Relaxed structures from a DFT study of these cases:
- As in place of one Ni atom 0.2 Å below the Al/Ni-terminated NiAl(110) surface
- As in place of one Ni atom 2.1 Å below the Al/Ni-terminated NiAl(110) surface
- As in place of one Ni atom 4.2 Å below the Al/Ni-terminated NiAl(110) surface

They can include metastable forms, forms that only their symmetry keeps from distorting, and reference structures, such as a clean host or a free molecule. Many lattices were held, and may come from another functional. Learned potentials proposed many of the starting structures, and made any amorphous part.

A slab (36 Al, 1 As and 35 Ni atoms), relaxed in rev-vdW-DF2 with the first 24 atoms held:
72
Lattice="8.6358 0 0 -2.8786 8.1419 0 0 0 23.7" pbc="T T F"
Ni 0 0 5.5
Al 6.237 0.678 5.5
Ni 3.838 1.357 5.5
Al 1.439 2.035 5.5
Ni -0.96 2.714 5.5
Al 5.277 3.392 5.5
Ni 2.879 4.071 5.5
Al 0.48 4.75 5.5
Ni -1.919 5.428 5.5
Al 4.318 6.106 5.5
Ni 1.919 6.785 5.5
Al -0.48 7.463 5.5
Al 4.318 0 7.535
Ni 1.919 0.678 7.535
Al -0.48 1.357 7.535
Ni 5.757 2.035 7.535
Al 3.358 2.714 7.535
Ni 0.959 3.392 7.535
Al -1.439 4.071 7.535
Ni 4.798 4.75 7.535
Al 2.399 5.428 7.535
Ni 0 6.106 7.535
Al -2.399 6.785 7.535
Ni 3.838 7.463 7.535
Al 6.236 0.68 9.563
Ni 3.834 1.355 9.552
Al 1.438 2.036 9.581
Ni -0.959 2.714 9.561
Al 5.279 3.39 9.562
Ni 2.889 4.07 9.572
Al 0.484 4.75 9.583
Ni -1.912 5.425 9.553
Al 4.317 6.107 9.561
Ni 1.915 6.785 9.562
Al -0.481 7.459 9.576
Ni 5.749 8.141 9.568
Al 4.314 0.012 11.588
Ni 1.92 0.653 11.618
Al -0.474 1.361 11.605
Ni 5.757 2.039 11.595
Al 3.351 2.706 11.602
Ni 0.957 3.399 11.639
Al -1.431 4.068 11.586
Ni 4.8 4.744 11.587
Al 2.398 5.421 11.593
Al 6.235 6.787 11.587
Ni 3.835 7.472 11.597
Ni 0.005 6.116 11.658
Al 6.257 0.706 13.621
Ni 3.83 1.335 13.627
Al 1.448 1.993 13.633
Ni -0.942 2.748 13.633
Al 5.26 3.386 13.611
Ni 2.852 4.062 13.635
Ni 6.686 5.417 13.564
Al 4.309 6.093 13.605
Ni 1.95 6.815 13.57
Ni -2.867 8.118 13.631
Al 0.473 4.791 13.704
Al -0.468 7.423 13.725
Ni 0.99 3.302 15.538
Ni 4.81 4.732 15.54
Ni 3.806 7.451 15.522
Ni 5.778 2.088 15.558
Al 4.388 0.049 15.724
Ni 1.922 0.678 15.658
Al -1.399 4.144 15.713
Al 2.352 5.445 15.708
Al 6.147 6.769 15.722
Al 8.14 1.348 15.772
Al 3.37 2.723 15.785
As -0.249 6.782 16.93

A slab (36 Al, 1 As and 35 Ni atoms), relaxed in rev-vdW-DF2 with the first 24 atoms held:
72
Lattice="8.6358 0 0 -2.8786 8.1419 0 0 0 23.7" pbc="T T F"
Ni 0 0 5.5
Al 6.237 0.678 5.5
Ni 3.838 1.357 5.5
Al 1.439 2.035 5.5
Ni -0.96 2.714 5.5
Al 5.277 3.392 5.5
Ni 2.879 4.071 5.5
Al 0.48 4.75 5.5
Ni -1.919 5.428 5.5
Al 4.318 6.106 5.5
Ni 1.919 6.785 5.5
Al -0.48 7.463 5.5
Al 4.318 0 7.535
Ni 1.919 0.678 7.535
Al -0.48 1.357 7.535
Ni 5.757 2.035 7.535
Al 3.358 2.714 7.535
Ni 0.959 3.392 7.535
Al -1.439 4.071 7.535
Ni 4.798 4.75 7.535
Al 2.399 5.428 7.535
Ni 0 6.106 7.535
Al -2.399 6.785 7.535
Ni 3.838 7.463 7.535
Ni -0.001 0.001 9.568
Al 6.233 0.678 9.574
Ni 3.84 1.348 9.556
Al 1.439 2.026 9.56
Ni 7.674 2.708 9.563
Al 5.279 3.386 9.561
Ni 2.879 4.068 9.59
Al 0.477 4.754 9.559
Ni -1.917 5.433 9.563
Al 4.318 6.114 9.558
Ni 1.915 6.795 9.552
Al -0.478 7.466 9.575
Ni 0.896 3.363 11.543
Ni 4.859 4.779 11.544
Ni 1.937 0.702 11.622
Al 8.137 1.339 11.599
Ni 5.726 2.034 11.624
Al 3.359 2.724 11.601
Al 7.193 4.069 11.595
Al 2.396 5.421 11.583
Ni 0.025 6.103 11.618
Al -2.379 6.806 11.599
Ni 3.823 7.443 11.613
Al 1.44 8.136 11.628
Ni 0.007 0.009 13.65
Ni 3.843 1.365 13.641
Al 1.41 1.974 13.649
Ni -0.91 2.687 13.63
Al 5.373 3.373 13.647
Al 0.357 4.766 13.641
Ni 6.66 5.45 13.63
Al 4.368 6.192 13.641
Ni 1.926 6.741 13.648
Al 6.227 0.669 13.664
Al -0.467 7.464 13.665
As 2.864 4.114 13.986
Ni 1.925 0.682 15.603
Ni 5.762 2.038 15.597
Ni 1.013 3.427 15.603
Ni 4.737 4.738 15.601
Ni -0.006 6.097 15.605
Ni 3.837 7.462 15.611
Al -0.474 1.37 15.797
Al 7.191 4.069 15.785
Al 6.236 6.779 15.8
Al 1.44 8.139 15.756
Al 3.407 2.589 16.139
Al 2.351 5.562 16.183

A slab (36 Al, 1 As and 35 Ni atoms), relaxed in rev-vdW-DF2 with the first 24 atoms held:
72
Lattice="8.6358 0 0 -2.8786 8.1419 0 0 0 23.7" pbc="T T F"
Ni 0 0 5.5
Al 6.237 0.678 5.5
Ni 3.838 1.357 5.5
Al 1.439 2.035 5.5
Ni -0.96 2.714 5.5
Al 5.277 3.392 5.5
Ni 2.879 4.071 5.5
Al 0.48 4.75 5.5
Ni -1.919 5.428 5.5
Al 4.318 6.106 5.5
Ni 1.919 6.785 5.5
Al -0.48 7.463 5.5
Al 4.318 0 7.535
Ni 1.919 0.678 7.535
Al -0.48 1.357 7.535
Ni 5.757 2.035 7.535
Al 3.358 2.714 7.535
Ni 0.959 3.392 7.535
Al -1.439 4.071 7.535
Ni 4.798 4.75 7.535
Al 2.399 5.428 7.535
Ni 0 6.106 7.535
Al -2.399 6.785 7.535
Ni 3.838 7.463 7.535
Al 6.235 0.679 9.563
Ni 3.83 1.362 9.572
Al 1.439 2.028 9.566
Ni -0.951 2.718 9.569
Al 5.273 3.385 9.552
Ni 2.873 4.066 9.575
Al 0.475 4.759 9.563
Ni 6.702 5.427 9.575
Al 4.31 6.108 9.551
Ni 1.919 6.78 9.567
Al -0.48 7.461 9.577
Ni 5.755 8.138 9.571
Ni 1.928 0.687 11.619
Al 8.141 1.352 11.601
Ni 5.734 2.042 11.582
Al 3.335 2.749 11.643
Ni 0.925 3.385 11.571
Al 7.188 4.068 11.596
Ni 4.806 4.754 11.551
Al 2.401 5.392 11.634
Ni 0.014 6.099 11.633
Al -2.388 6.794 11.607
Ni 3.827 7.444 11.578
Al 1.439 8.129 11.597
Ni -0.003 0.012 13.623
Al 6.246 0.689 13.611
Ni 3.833 1.315 13.597
Al 1.452 2.084 13.618
Ni -0.956 2.738 13.628
Al 5.226 3.41 13.603
Al 0.528 4.73 13.624
Ni -1.913 5.41 13.619
Al 4.291 6.057 13.575
Ni 1.906 6.795 13.648
Al -0.495 7.459 13.67
Ni 5.74 2.081 15.527
Ni 3.812 7.411 15.523
Ni 1.895 0.744 15.632
Ni 0.949 3.401 15.596
Ni 4.754 4.765 15.573
Al 4.362 0.073 15.689
Al 8.113 1.349 15.748
Al 3.356 2.73 15.662
Ni 0.005 6.087 15.666
Al 6.184 6.777 15.654
Al 7.152 4.074 15.75
As 2.392 5.405 15.785
Al -0.555 7.528 17.518

A slab (36 Al, 1 As and 35 Ni atoms), relaxed in rev-vdW-DF2 with the first 24 atoms held:
72
Lattice="8.6358 0 0 -2.8786 8.1419 0 0 0 23.7" pbc="T T F"
Ni 0 0 5.5
Al 6.237 0.678 5.5
Ni 3.838 1.357 5.5
Al 1.439 2.035 5.5
Ni -0.96 2.714 5.5
Al 5.277 3.392 5.5
Ni 2.879 4.071 5.5
Al 0.48 4.75 5.5
Ni -1.919 5.428 5.5
Al 4.318 6.106 5.5
Ni 1.919 6.785 5.5
Al -0.48 7.463 5.5
Al 4.318 0 7.535
Ni 1.919 0.678 7.535
Al -0.48 1.357 7.535
Ni 5.757 2.035 7.535
Al 3.358 2.714 7.535
Ni 0.959 3.392 7.535
Al -1.439 4.071 7.535
Ni 4.798 4.75 7.535
Al 2.399 5.428 7.535
Ni 0 6.106 7.535
Al -2.399 6.785 7.535
Ni 3.838 7.463 7.535
Al 5.291 3.362 9.528
Ni 2.847 4.056 9.545
Ni -1.888 5.442 9.545
Al 4.303 6.136 9.528
Al 6.236 0.678 9.608
Ni 3.848 1.369 9.576
Al 1.424 2.024 9.567
Ni 7.66 2.715 9.583
Al 0.479 4.749 9.567
Ni 1.934 6.784 9.583
Al -0.466 7.474 9.567
Ni 5.746 8.13 9.576
Al 4.321 0 11.63
Ni 1.918 0.679 11.624
Al 8.149 1.356 11.63
Al 3.328 2.618 11.622
Ni 1.032 3.375 11.624
Al -1.321 4.029 11.623
Al 2.276 5.469 11.623
Ni -0.076 6.123 11.624
Al -2.371 6.881 11.623
Ni 5.766 2.033 11.68
Ni 3.826 7.464 11.68
As 4.795 4.75 11.762
Ni 2.906 4.085 13.642
Ni 6.685 5.414 13.642
Ni 8.626 0.011 13.666
Al 6.235 0.678 13.74
Ni 3.843 1.346 13.666
Al 1.446 2.041 13.689
Ni -0.952 2.707 13.661
Al 0.477 4.749 13.684
Ni 1.907 6.791 13.661
Al -0.491 7.458 13.689
Al 5.312 3.292 13.875
Al 4.278 6.206 13.876
Ni 1.917 0.678 15.609
Ni 0.948 3.399 15.618
Ni 0.007 6.1 15.618
Ni 4.795 4.749 15.669
Ni 5.779 1.965 15.759
Al 3.344 2.712 15.843
Al -1.436 4.077 15.844
Al 2.391 5.422 15.845
Al -2.39 6.787 15.843
Ni 3.811 7.534 15.759
Al -0.452 1.368 15.857
Al 1.406 8.131 15.857
